Relaxed structures: R-3m Sb2Te3(0001) on Cc Cu2SiS3(010)

7 cells of Sb2Te3(0001) on 3 of Cu2SiS3(010), with [10-10] along [101]; the film is strained by +1.8% and −0.9% in the plane and −0.5% along its normal. The learned potential PET-MAD placed the film on the substrate, for up to three pairs of terminations. DFT then relaxed up to 6 Å on each side of the interface, with the rest of the substrate held and the rest of the film rigid, and the same atoms of each slab alone.

The interface (48 Cu, 72 S, 42 Sb, 24 Si and 63 Te atoms), relaxed in r2SCAN+rVV10:
249
Lattice="4.2906 5.9656 0 -14.5086 5.9656 0 0 0 64.8" pbc="T T F"
S 0.128 2.326 6.713
S -8.114 8.292 6.713
S -1.847 8.292 6.713
S -10.439 5.192 6.845
S -4.173 5.192 6.845
S 2.093 5.192 6.845
Cu -0.395 0.334 7.591
Si -4.512 3.282 7.56
Si 1.754 3.282 7.56
Cu -8.637 6.299 7.591
Cu -2.371 6.299 7.591
Si -6.488 9.248 7.56
S -3.074 2.322 8.73
Cu -7.054 2.967 8.695
Cu -0.787 2.967 8.695
S -11.316 8.287 8.73
S -5.05 8.287 8.73
Cu -9.03 8.933 8.695
Cu -11.313 5.957 8.821
Cu -5.047 5.957 8.821
Cu 1.22 5.957 8.821
S -7.241 5.27 8.997
S -0.974 5.27 8.997
S -9.216 11.236 8.997
Cu -4.102 2.993 10.636
Cu -12.345 8.959 10.636
Cu -6.078 8.959 10.636
S 0.008 2.228 10.723
Si -14.412 6.096 10.686
Si -8.145 6.096 10.686
Si -1.879 6.096 10.686
S -8.235 8.194 10.723
S -1.968 8.194 10.723
S -10.24 5.309 10.793
S -3.974 5.309 10.793
S 2.293 5.309 10.793
S -7.11 5.3 12.481
S -0.844 5.3 12.481
S -9.086 11.265 12.481
S -3.135 2.234 12.575
Cu -7.253 2.99 12.611
Cu -0.987 2.99 12.611
Si -11.29 6.106 12.58
Si -5.024 6.106 12.58
Si 1.243 6.106 12.58
S -11.377 8.199 12.575
S -5.111 8.199 12.575
Cu -9.229 8.956 12.611
S -10.402 5.275 14.285
S -4.135 5.275 14.285
S 2.131 5.275 14.285
Cu -0.013 0.014 14.352
Cu -8.255 5.98 14.352
Cu -1.989 5.98 14.352
S -0.014 2.292 14.533
Cu -4.134 2.997 14.466
Cu 2.132 2.997 14.466
S -8.257 8.258 14.533
S -1.99 8.258 14.533
Cu -6.11 8.963 14.466
Si -7.169 3.124 16.238
Si -0.903 3.124 16.238
S -7.256 5.216 16.244
S -0.99 5.216 16.244
Cu -11.374 5.973 16.207
Cu -5.108 5.973 16.207
Cu 1.159 5.973 16.207
Si -9.145 9.089 16.238
S -9.232 11.182 16.244
S -2.989 2.317 16.337
S -11.231 8.283 16.337
S -4.965 8.283 16.337
S 0.144 2.317 18.015
S -8.098 8.283 18.015
S -1.832 8.283 18.015
Cu 0.001 0.007 18.144
Si -4.036 3.124 18.113
Si 2.231 3.124 18.113
S -10.389 5.216 18.108
S -4.123 5.216 18.108
S 2.143 5.216 18.108
Cu -8.241 5.973 18.144
Cu -1.975 5.973 18.144
Si -6.012 9.089 18.113
S -3.147 2.292 19.819
S -11.39 8.258 19.819
S -5.123 8.258 19.819
Cu -7.267 2.997 19.885
Cu -1.001 2.997 19.885
Cu -9.243 8.963 19.885
Cu -11.388 5.98 20
Cu -5.122 5.98 20
Cu 1.145 5.98 20
S -7.269 5.275 20.066
S -1.002 5.275 20.066
S -9.244 11.241 20.066
Cu -4.12 2.99 21.741
Cu 2.146 2.99 21.741
Cu -6.096 8.956 21.741
Si 0.085 0.141 21.772
S -0.002 2.234 21.777
Si -8.157 6.106 21.772
Si -1.891 6.106 21.772
S -8.244 8.199 21.777
S -1.978 8.199 21.777
S -10.243 5.3 21.87
S -3.977 5.3 21.87
S 2.289 5.3 21.87
S -0.851 5.31 23.55
S -3.149 2.227 23.62
S -7.116 5.319 23.575
Si -5.022 6.117 23.642
Si 1.241 6.098 23.633
S -11.358 8.194 23.622
S -5.088 8.213 23.642
S -9.083 11.256 23.554
Cu -7.223 2.987 23.721
Cu -1.003 3.003 23.682
Si -11.276 6.098 23.655
Cu -9.201 8.927 23.729
S 2.11 5.235 25.329
S -4.071 5.327 25.342
S -10.383 5.268 25.358
Cu 4.262 5.965 25.438
Cu -8.228 6.018 25.51
Cu -1.911 6.143 25.451
Cu -12.367 8.922 25.519
S -0.015 2.266 25.585
S -1.856 8.385 25.641
Cu -6.065 8.944 25.573
Cu -3.898 3.057 25.669
S -8.236 8.298 25.706
Si -1.549 3.236 26.617
Cu 0.719 6.129 26.828
Cu -11.748 6.297 26.802
Cu -5.381 6.3 26.885
Si -9.469 9.176 27.171
Si -7.261 3.141 27.315
S -1.185 5.146 27.38
S -7.276 5.255 27.426
S -9.355 11.253 27.417
S -11.381 8.389 27.48
S -4.957 8.403 27.47
S -3.087 2.201 27.593
Te -1.776 8.268 29.648
Te -8.829 8.812 30.05
Te -9.441 4.743 30.137
Te 2.048 5.419 30.085
Te -5.379 6.275 30.186
Te -1.864 3.731 30.349
Te -12.935 7.173 30.251
Sb -3.97 8.411 31.562
Sb -11.387 9.152 31.719
Sb -0.35 5.67 31.841
Sb -0.857 1.434 31.931
Sb -4.349 4.146 31.943
Sb -11.771 4.929 31.918
Sb -7.852 6.587 31.875
Te 0.634 3.595 33.711
Te -2.929 6.071 33.746
Te -10.369 6.942 33.81
Te -3.298 1.828 33.923
Te -6.844 4.413 33.862
Te -6.423 8.66 33.85
Te -9.992 11.197 33.91
Sb -1.839 3.871 35.806
Sb -9.283 4.724 35.806
Sb 2.072 5.576 35.806
Sb -5.372 6.428 35.806
Sb -12.816 7.28 35.806
Sb -1.46 8.133 35.806
Sb -8.904 8.985 35.806
Te -0.783 1.607 37.499
Te -4.316 4.164 37.499
Te -11.759 5.016 37.499
Te -0.404 5.868 37.499
Te -7.848 6.721 37.499
Te -3.937 8.425 37.499
Te -11.38 9.277 37.499
Te -3.289 1.844 40.51
Te 0.623 3.548 40.51
Te -6.821 4.401 40.51
Te -2.91 6.105 40.51
Te -10.354 6.957 40.51
Te -6.442 8.662 40.51
Te -9.974 11.218 40.51
Sb -1.851 3.843 42.2
Sb -9.295 4.696 42.2
Sb 2.06 5.548 42.2
Sb -5.384 6.4 42.2
Sb -12.828 7.252 42.2
Sb -1.472 8.105 42.2
Sb -8.916 8.957 42.2
Te -0.794 1.583 44.166
Te -4.327 4.14 44.166
Te -11.77 4.992 44.166
Te -0.415 5.844 44.166
Te -7.859 6.697 44.166
Te -3.947 8.401 44.166
Te -11.391 9.253 44.166
Sb -3.269 1.883 46.132
Sb 0.642 3.587 46.132
Sb -6.802 4.439 46.132
Sb -2.89 6.144 46.132
Sb -10.334 6.996 46.132
Sb -6.423 8.701 46.132
Sb -9.955 11.257 46.132
Te -1.834 3.88 47.825
Te -9.278 4.732 47.825
Te 2.077 5.584 47.825
Te -5.367 6.436 47.825
Te -12.81 7.289 47.825
Te -1.455 8.141 47.825
Te -8.899 8.993 47.825
Te -0.807 1.56 50.836
Te -4.34 4.116 50.836
Te -11.784 4.969 50.836
Te -0.428 5.821 50.836
Te -7.872 6.673 50.836
Te -3.961 8.378 50.836
Te -11.405 9.23 50.836
Sb -3.282 1.855 52.526
Sb 0.63 3.559 52.526
Sb -6.814 4.412 52.526
Sb -2.903 6.116 52.526
Sb -10.346 6.968 52.526
Sb -6.435 8.673 52.526
Sb -9.967 11.229 52.526
Te -1.835 3.875 54.484
Te -9.279 4.727 54.484
Te 2.076 5.58 54.484
Te -5.367 6.432 54.484
Te -12.811 7.284 54.484
Te -1.456 8.136 54.484
Te -8.9 8.988 54.484
Sb -0.77 1.63 56.449
Sb -4.302 4.186 56.449
Sb -11.746 5.039 56.449
Sb -0.391 5.891 56.449
Sb -7.834 6.743 56.449
Sb -3.923 8.447 56.449
Sb -11.367 9.3 56.449
Te -3.241 1.928 58.133
Te 0.671 3.632 58.133
Te -6.773 4.485 58.133
Te -2.862 6.189 58.133
Te -10.306 7.041 58.133
Te -6.394 8.746 58.133
Te -9.927 11.302 58.133

The strained slab of R-3m Sb2Te3(0001) alone (42 Sb and 63 Te atoms), relaxed in r2SCAN+rVV10:
105
Lattice="4.2906 5.9656 0 -14.5086 5.9656 0 0 0 40.96" pbc="T T F"
Te -1.881 3.762 6.512
Te -9.328 4.615 6.514
Te 2.032 5.468 6.514
Te -5.414 6.32 6.512
Te -12.856 7.172 6.513
Te -1.501 8.024 6.512
Te -8.944 8.877 6.514
Sb -0.814 1.511 8.197
Sb -4.348 4.068 8.195
Sb -11.787 4.92 8.195
Sb -0.435 5.771 8.195
Sb -7.879 6.625 8.196
Sb -3.968 8.328 8.196
Sb -11.411 9.182 8.197
Te -3.287 1.819 10.162
Te 0.625 3.524 10.163
Te -6.82 4.376 10.163
Te -2.909 6.081 10.162
Te -10.351 6.934 10.164
Te -6.44 8.637 10.162
Te -9.973 11.195 10.163
Sb -1.837 3.843 12.121
Sb -9.281 4.695 12.121
Sb 2.074 5.547 12.121
Sb -5.37 6.4 12.121
Sb -12.813 7.252 12.121
Sb -1.458 8.104 12.121
Sb -8.902 8.956 12.121
Te -0.781 1.579 13.815
Te -4.314 4.135 13.815
Te -11.757 4.987 13.815
Te -0.402 5.84 13.815
Te -7.846 6.692 13.815
Te -3.934 8.396 13.815
Te -11.378 9.249 13.815
Te -3.287 1.815 16.825
Te 0.625 3.52 16.825
Te -6.819 4.372 16.825
Te -2.908 6.077 16.825
Te -10.351 6.929 16.825
Te -6.44 8.633 16.825
Te -9.972 11.19 16.825
Sb -1.849 3.815 18.515
Sb -9.293 4.667 18.515
Sb 2.062 5.519 18.515
Sb -5.382 6.372 18.515
Sb -12.826 7.224 18.515
Sb -1.47 8.076 18.515
Sb -8.914 8.928 18.515
Te -0.792 1.555 20.481
Te -4.324 4.111 20.481
Te -11.768 4.964 20.481
Te -0.413 5.816 20.481
Te -7.857 6.668 20.481
Te -3.945 8.373 20.481
Te -11.389 9.225 20.481
Sb -3.267 1.854 22.447
Sb 0.644 3.559 22.447
Sb -6.8 4.411 22.447
Sb -2.888 6.115 22.447
Sb -10.332 6.968 22.447
Sb -6.421 8.672 22.447
Sb -9.953 11.229 22.447
Te -1.832 3.851 24.14
Te -9.276 4.704 24.14
Te 2.079 5.556 24.14
Te -5.365 6.408 24.14
Te -12.808 7.26 24.14
Te -1.453 8.112 24.14
Te -8.897 8.965 24.14
Te -0.805 1.531 27.151
Te -4.338 4.088 27.151
Te -11.781 4.94 27.151
Te -0.426 5.792 27.151
Te -7.87 6.645 27.151
Te -3.959 8.349 27.151
Te -11.402 9.201 27.151
Sb -3.28 1.826 28.841
Sb 0.632 3.531 28.841
Sb -6.812 4.383 28.841
Sb -2.9 6.088 28.841
Sb -10.344 6.94 28.841
Sb -6.433 8.644 28.841
Sb -9.965 11.201 28.841
Te -1.833 3.846 30.799
Te -9.277 4.699 30.799
Te 2.079 5.551 30.799
Te -5.365 6.403 30.799
Te -12.809 7.255 30.799
Te -1.454 8.108 30.799
Te -8.898 8.96 30.799
Sb -0.767 1.601 32.764
Sb -4.3 4.158 32.764
Sb -11.744 5.01 32.764
Sb -0.388 5.862 32.764
Sb -7.832 6.715 32.764
Sb -3.921 8.419 32.764
Sb -11.365 9.271 32.764
Te -3.239 1.899 34.448
Te 0.673 3.604 34.448
Te -6.771 4.456 34.448
Te -2.86 6.16 34.448
Te -10.304 7.013 34.448
Te -6.392 8.717 34.448
Te -9.925 11.274 34.448
